Relaxed structures from a DFT study of an O vacancy near the interface of amorphous SiO2 on amorphous InGaZnO4

They can include metastable forms and reference structures, such as a clean host or a free molecule. Learned potentials proposed many of the starting structures, and made any amorphous part.

A periodic cell (Ga40In40O299Si70Zn40), relaxed in HSE06:
489
Lattice="11 11 0 -11 11 0 0 0 26.3236" pbc="T T T"
O -4.141 4.577 -0.001
O 4.74 10.341 0.016
O -6.252 10.356 0.029
Si -1.699 10.076 0.057
Si 9.299 10.117 0.079
O -3.392 10.005 0.165
O 7.608 10 0.169
O -1.226 11.55 0.308
O 9.737 11.592 0.381
O -4.286 12.927 0.412
O 6.692 12.926 0.42
O 1.564 7.507 0.539
Zn -2.135 13.142 0.5
O 1.578 18.535 0.52
Zn -2.18 2.186 0.605
Zn 0.446 5.824 0.588
O -6.358 14.788 0.566
O 4.628 14.799 0.569
Zn 0.464 16.844 0.557
O 2.156 2.537 0.727
Ga -4.74 11.19 0.715
Ga 6.251 11.183 0.714
O 2.164 13.484 0.731
O -8.878 10.475 0.818
O 2.107 10.453 0.813
In -5.595 5.836 0.933
In 5.401 5.826 0.939
O -1.454 6.051 1.027
O -1.439 17.099 0.98
O -4.291 7.461 1.113
O 6.679 7.467 1.105
O -1.014 9.064 1.14
O -1.007 20.097 1.158
In -2.323 7.615 1.94
Ga 0.942 8.763 1.921
In -2.356 18.634 1.883
Ga 0.944 19.773 1.903
Zn 2.998 3.91 1.989
O -1.941 14.274 2.041
Zn 2.987 14.881 1.98
O 1.088 15.763 2.129
O -1.947 3.244 2.195
O 1.058 4.785 2.212
In -9.099 12.044 2.199
In 1.789 11.999 2.206
O -4.949 10.844 2.489
O 6.02 10.819 2.477
O 4.32 5.437 2.692
Zn 4.574 9.438 2.741
O 4.341 16.464 2.69
Zn -6.374 9.437 2.761
Ga -0.309 14.655 2.78
Ga -0.315 3.666 2.872
O -8.276 8.513 2.852
O 2.718 8.499 2.865
O -0.097 7.562 3.114
O 0.713 10.227 3.139
O -10.252 10.308 3.127
O -0.017 18.549 3.074
O -5.01 13.885 3.216
O 5.987 13.906 3.212
O 0.457 2.068 3.336
O 3.468 11.006 3.34
O 0.34 13.012 3.256
Zn -3.143 13.558 3.3
O -7.492 10.968 3.37
O -7.858 13.541 3.422
O 3.085 13.598 3.493
Zn 7.853 13.568 3.515
O 8.153 8.582 3.658
O -2.833 8.653 3.666
Zn 3.657 7.022 3.751
Zn 7.397 10.342 3.84
Zn -3.531 10.424 3.809
Ga -5.432 15.559 3.829
Ga 5.561 15.58 3.824
Zn 3.663 18.038 3.756
Zn 0.752 5.996 3.914
O -3.96 16.646 3.904
Zn 0.791 16.933 3.875
O -3.988 5.705 3.977
In -5.999 12.263 4.032
In 5.005 12.262 3.998
Ga -8.77 9.887 4.171
Ga 2.202 9.929 4.17
O 8.543 11.883 4.243
O 5.134 8.248 4.255
O -5.861 8.271 4.301
O -2.502 12.029 4.298
O -0.666 15.631 4.331
O -0.688 4.623 4.472
In -0.374 0.662 4.642
Zn 6.844 7.413 4.848
In -1.006 8.459 4.784
In -1.049 19.206 4.762
Zn -4.12 7.511 4.875
O 2.411 17.163 4.923
O 2.371 6.243 4.971
In -0.423 12.179 5.067
Ga -8.493 13.239 5.147
O 6.152 10.947 5.246
Ga 2.572 13.258 5.227
O -4.818 10.936 5.276
In -2.5 15.926 5.295
In -2.602 5.054 5.424
O -9.294 11.586 5.426
O 1.715 11.621 5.441
O 4.767 15.619 5.484
O -6.252 15.663 5.465
O 7.331 14.231 5.595
O -8.388 9.056 5.726
O 2.617 9.139 5.739
O -3.754 14.275 5.678
O -0.557 20.904 5.717
O -2.328 7.084 5.839
O -0.833 10.212 5.798
O -2.375 17.939 5.826
Zn 5.063 9.38 5.936
O -6.829 12.858 5.928
O 4.269 12.903 5.93
Zn -5.975 9.352 5.998
O 1.776 3.659 6.053
O 0.213 7.321 6.124
O 0.196 18.09 6.086
O -0.889 1.922 6.296
Zn -0.157 3.726 6.251
Ga 3.089 4.997 6.272
In -3.326 12.251 6.287
Ga 3.141 16.031 6.268
In 7.944 12.287 6.352
O 1.924 14.579 6.394
Ga 1.968 7.608 6.503
Ga 1.883 18.575 6.534
Zn -0.228 14.331 6.662
Ga -5.396 14.633 6.802
Ga 5.663 14.568 6.76
O 6.221 7.974 6.883
O -4.756 8.021 6.989
O -1.49 4.895 7.285
In -8.985 10.552 7.284
In 1.972 10.582 7.309
O -1.541 15.779 7.272
O 3.124 6.489 7.425
Ga -0.997 6.8 7.447
O 2.996 17.419 7.442
Ga -1.024 17.658 7.431
O 8.094 10.563 7.528
O -6.788 10.2 7.566
O 4.288 10.162 7.572
O -4.921 12.933 7.614
O 6.17 12.875 7.593
Zn -1.012 20.913 7.604
O -4.349 4.966 7.657
Zn -1.123 10.116 7.706
Ga -6.509 12.017 7.71
Ga 4.552 11.98 7.652
O 3.868 3.975 7.771
O -3.16 10.748 7.823
O -4.476 15.94 7.81
Ga 7.502 8.831 7.881
Ga -3.534 8.91 8.012
O 4.079 14.932 7.954
Zn 5.374 6.568 8.073
O 1.664 8.727 8.246
O 2.793 12.284 8.227
O -2.343 13.216 8.21
O -1.787 19.166 8.222
O 1.609 19.675 8.21
Zn -0.554 1.767 8.31
O -1.785 8.317 8.256
Zn -5.302 6.63 8.379
O -10.689 11.041 8.428
O -8.228 12.316 8.404
O 8.544 13.283 8.439
Ga 2.436 14.064 8.417
O 0.263 11.128 8.542
Ga -3.014 14.981 8.537
Ga 2.52 3.123 8.649
Ga -3.004 4.067 8.603
O 0.364 6.295 8.738
O 0.56 14.295 8.735
O 0.352 17.246 8.739
O 0.678 3.346 8.816
Ga -3.979 12.192 9.224
Zn -0.691 12.716 9.195
In 2.302 7.041 9.414
Ga 6.868 12.491 9.36
In 2.298 17.99 9.396
O -6.639 7.625 9.491
O 4.478 7.564 9.508
Ga -0.198 4.801 9.605
O 6.857 9.048 9.608
Ga -0.217 15.774 9.592
O -4.161 8.947 9.743
In 4.784 9.587 9.671
O -5.85 11.638 9.654
O 5.09 11.705 9.656
In -6.228 9.591 9.763
Zn 4.86 15.096 9.849
O -2.035 4.949 9.919
O -4.086 14.028 9.896
O 6.665 14.304 9.923
O -2.045 15.845 9.893
Zn 0.959 9.639 9.999
Zn 0.912 20.615 9.96
O 3.128 14.025 10.252
O -4.751 6.038 10.444
O -7.626 14.102 10.386
Zn -5.744 14.789 10.534
O 3.44 16.581 10.589
O 3.245 5.756 10.73
O 2.94 10.099 10.733
O -8.129 10.1 10.757
O 10.307 10.322 10.821
O -3.194 11.522 10.764
O 7.688 11.723 10.813
O -4.842 16.633 10.79
In 8.338 9.713 10.852
O -0.641 10.226 10.926
In -7.864 12.108 10.925
In -2.583 9.466 11.008
In 3.236 12.108 10.96
O 1.379 18.979 11.102
Ga -3.087 5.832 11.219
O 1.396 8.033 11.156
O -1.1 13.276 11.218
O 0.495 4.989 11.315
Ga -6.238 6.702 11.323
Ga 4.739 6.672 11.33
O 0.502 15.932 11.288
Ga -3.051 16.646 11.273
O -1.233 2.487 11.419
Zn 2.347 15.268 11.513
Zn 2.34 4.31 11.56
O -2.071 7.295 11.685
O -2.049 18.106 11.707
Ga -0.407 0.881 11.802
In -3.165 13.386 11.764
In 7.75 13.652 11.795
O 1.292 1.585 11.914
Ga -0.303 11.724 11.966
O 1.357 12.483 11.989
O -6.251 8.446 12.064
O 4.779 8.412 12.085
O -5.267 13.512 12.22
In 0.14 17.856 12.345
In 0.226 6.873 12.414
O 5.75 13.479 12.358
Zn -0.508 14.781 12.508
Zn -0.459 3.829 12.584
O -3.377 4.623 12.582
O -3.149 15.354 12.604
In -8.308 8.89 12.72
In 2.742 8.88 12.736
O 7.591 9.448 12.766
O -3.401 9.415 12.939
O 3.658 12.095 13.049
O -7.386 12.181 13.006
O 4.591 5.592 13.124
O 4.579 16.669 13.08
O 2.235 6.825 13.443
O 9.953 11.026 13.378
Si -5.863 12.541 13.441
O 2.465 15.145 13.448
O 2.208 17.832 13.383
O 2.421 4.144 13.493
Ga -5.238 9.14 13.526
Ga 5.788 9.157 13.521
O -1.045 10.943 13.495
O -5.076 11.124 13.531
Si 5.157 12.504 13.541
Zn -2.479 18.864 13.492
Zn -2.476 7.801 13.614
O -0.59 19.365 13.648
O -0.757 5.473 13.655
O 5.972 11.099 13.66
Zn 7.942 11.172 13.703
O -0.676 16.427 13.65
O -0.579 8.294 13.76
O 1.391 10.047 13.789
O -9.62 10.114 13.751
Si 3.146 5.564 13.936
Zn -3.106 11.084 13.916
In -4.888 15.205 13.874
In 5.978 15.193 13.893
Si 3.13 16.593 13.895
In 1.909 2.043 13.958
O -2.734 12.976 13.962
In 1.968 13.05 13.966
O 8.245 13.068 13.991
O -0.147 13.595 13.995
O -0.128 2.658 14.108
Si -0.159 20.85 14.117
Si -0.127 9.776 14.214
O -4.378 7.682 14.439
O 6.727 7.769 14.438
O -6.898 9.206 14.504
O 4.128 9.197 14.517
O -5.751 13.523 14.687
O 5.133 13.507 14.777
Si -1.488 13.467 14.906
Si -1.508 2.506 14.952
Si -1.219 5.404 15.201
Si -1.192 16.382 15.174
O -2.338 6.586 15.422
O -2.289 17.576 15.405
O -1.88 3.975 15.535
O 3.432 5.615 15.522
O -1.859 14.94 15.478
O -4.588 16.293 15.511
O 3.42 16.614 15.485
O -4.623 5.229 15.552
Si -3.991 6.661 15.647
Si -3.926 17.712 15.636
O -0.66 20.977 15.67
O -0.604 9.927 15.773
O 2.083 12.945 15.94
O -8.831 12.958 15.925
O 0.058 5.64 16.141
Si -6.902 9.676 16.068
Si 4.098 9.663 16.082
O -1.199 12.481 16.149
O 0.065 16.617 16.137
O -1.236 1.502 16.181
O -5.584 10.605 16.227
O 5.399 10.592 16.291
O -3.084 10.78 16.418
O -8.219 10.474 16.517
O 2.774 10.467 16.51
O 7.909 10.769 16.496
Si 9.519 10.974 16.638
Si -1.465 10.969 16.651
Si 3.617 5.094 17.039
Si 3.598 16.104 17.017
O -4.3 7.326 17.081
O 6.716 7.351 17.071
O 4.289 8.423 17.083
O -6.693 8.454 17.083
Si -8.496 11.97 17.117
Si 2.468 11.952 17.119
O -6.582 14.712 17.064
O 4.389 14.723 17.069
Si -4.473 11.177 17.226
Si 6.522 11.183 17.262
O -4.666 12.77 17.413
O 6.305 12.777 17.423
Si 0.598 5.484 17.643
O 2.108 15.947 17.648
Si 0.588 16.488 17.643
O 2.118 4.937 17.659
Si -5.699 7.47 17.883
Si 5.314 7.467 17.879
Si 4.944 13.508 17.946
O 4.497 6.084 17.977
O -7.186 12.387 17.994
O 3.768 12.402 17.991
Si -6.024 13.506 17.951
O 4.46 17.104 17.959
O 9.972 10.728 18.157
O -1.11 10.758 18.197
O -9.704 11.919 18.186
O 1.259 11.863 18.188
O 0.558 6.976 18.275
O 0.544 17.98 18.276
O -0.388 4.521 18.496
O -0.398 15.525 18.491
O -4.524 10.49 18.688
O 6.474 10.525 18.738
Si -0.044 0.686 19.02
Si -0.076 11.684 19.045
O -0.888 2.042 19.259
O -5.24 8.054 19.329
O 5.77 8.063 19.323
O -0.894 13.055 19.275
O -5.659 14.07 19.428
O 5.311 14.066 19.427
O 2.587 8.089 19.586
O 2.577 19.095 19.58
Si 1.144 7.366 19.713
Si 1.132 18.374 19.713
Si -0.645 3.546 19.757
Si -0.652 14.562 19.76
Si -5.135 9.589 19.88
Si 5.868 9.591 19.897
O -6.669 9.937 20.282
O 4.334 9.936 20.297
O -10.689 11.021 20.436
O 3.119 3.999 20.465
O 0.16 8.385 20.487
O 0.277 11.014 20.459
O 3.109 15.016 20.48
O 0.152 19.394 20.49
O 1.334 6.014 20.561
O 1.323 17.027 20.57
O 0.654 3.504 20.705
O -1.895 4.051 20.673
O 0.65 14.517 20.701
Si -6.3 14.833 20.682
Si 4.689 14.833 20.684
O -1.902 15.082 20.664
Si -7.679 8.808 20.835
Si 3.325 8.806 20.842
O 5.271 5.339 20.874
O 5.27 16.337 20.867
Si 1.768 4.571 21.108
Si 1.757 15.584 21.118
O -4.299 9.798 21.234
Si 0.61 9.704 21.325
O 6.703 9.781 21.255
Si 0.612 20.716 21.319
O -6.961 7.641 21.711
O 4.044 7.642 21.719
O -8.819 9.561 21.695
O 2.181 9.564 21.693
O -6.035 13.99 22.031
O 4.957 13.991 22.033
Si -5.998 6.393 22.061
Si 5.012 6.398 22.066
Si -2.19 3.948 22.259
Si -2.184 14.972 22.253
O -4.547 6.963 22.427
O 6.466 6.967 22.422
O -3.46 14.036 22.531
O 7.532 14.016 22.538
O 1.908 4.744 22.7
O -0.165 9.786 22.717
O 1.89 15.75 22.712
O -0.175 20.823 22.703
O -2.119 8.03 22.787
Si -4.238 10.369 22.767
Si 6.751 10.368 22.779
O -2.11 19.054 22.826
O -2.477 5.41 22.935
O -4.91 11.833 22.894
O 6.064 11.826 22.9
O -2.463 16.429 22.944
O -0.861 3.431 23.013
O -2.65 10.602 23.04
Si -4.883 13.431 23.006
Si 6.102 13.425 23.012
O -0.84 14.449 22.976
O 8.334 10.618 23.064
Si -3.15 6.866 23.183
Si -3.145 17.884 23.197
O 4.361 5.571 23.325
O 4.35 16.561 23.315
Si -1.578 9.451 23.373
Si 9.427 9.486 23.391
O -4.873 9.365 23.836
O 6.112 9.36 23.84
Si 2.914 5.079 23.901
Si 2.909 16.072 23.908
O -5.217 13.901 24.522
O 5.769 13.901 24.527
Si -0.442 14.492 24.548
Si -0.455 3.482 24.583
O 2.37 6.361 24.744
O 0.715 2.402 24.84
O 2.959 3.716 24.787
O -3.398 6.906 24.795
O 0.712 13.401 24.832
O 2.95 14.707 24.793
O 2.386 17.363 24.752
O -3.407 17.913 24.805
O -1.367 9.369 24.961
O -1.329 20.441 24.977
O -8.162 9.117 25.075
O 2.823 9.098 25.08
O 2.943 11.931 25.099
O -8.043 11.951 25.115
O -0.121 15.978 25.148
O -0.127 4.975 25.168
O -1.882 3.223 25.343
O -1.887 14.228 25.274
Si 2.227 2.398 25.433
Si 2.222 13.378 25.435
In -4.762 8.455 25.628
In 6.204 8.457 25.629
In -2.308 5.302 25.68
Si 2.757 7.596 25.723
In -2.302 16.295 25.668
Si 2.777 18.612 25.714
Si -7.849 10.512 25.889
Si 3.137 10.498 25.888
Si -5.056 14.244 26.093
Si 5.928 14.242 26.099
O -6.667 7.324 26.187
O 4.312 7.304 26.197
O -4.134 15.582 26.319
